Relaxed surfaces of Zr2N2S2AgLi (Pm)

Miller indices refer to the conventional cell with roughly a = 3.6 Å, b = 4.1 Å, c = 9.0 Å, beta = 91.1°. A slab's termination, or an adsorbate's site, needn't be the most stable one. Unless it was free, the lattice is the bulk crystal's, which may come from another functional.

A (001) slab (4 Ag, 4 Li, 8 N, 8 S and 8 Zr atoms), relaxed in r2SCAN with the first 12 atoms held:
32
Lattice="3.561 0 0 0 8.2917 0 0 0 31.0723" pbc="T T F"
Zr 1.487 0 11.901
Zr 1.487 4.146 11.901
S 3.26 0 13.906
S 3.26 4.146 13.906
Li 0.967 2.073 14.618
Li 0.967 6.219 14.618
Ag 2.895 0 16.454
Ag 2.895 4.146 16.454
S 1.309 2.073 17.056
S 1.309 6.219 17.056
Zr 3.091 2.073 19.088
Zr 3.091 6.219 19.088
Ag 0.273 4.225 7.68
Ag 0.273 8.213 7.68
S 2.347 6.219 7.774
S 1.392 2.073 8.078
Zr 3.269 2.073 10.122
Zr 3.236 6.219 10.139
N 3.262 0.001 10.706
N 3.262 4.145 10.706
N 1.503 6.219 11.303
N 1.47 2.073 11.363
N 3.094 4.149 19.624
N 3.094 8.289 19.624
N 1.312 2.073 20.306
N 1.308 6.219 20.34
Zr 1.316 0.008 20.85
Zr 1.316 4.137 20.85
S 3.09 0.183 22.859
S 3.09 3.963 22.859
Li 1.295 2.073 23.237
Li 3.427 6.219 23.207
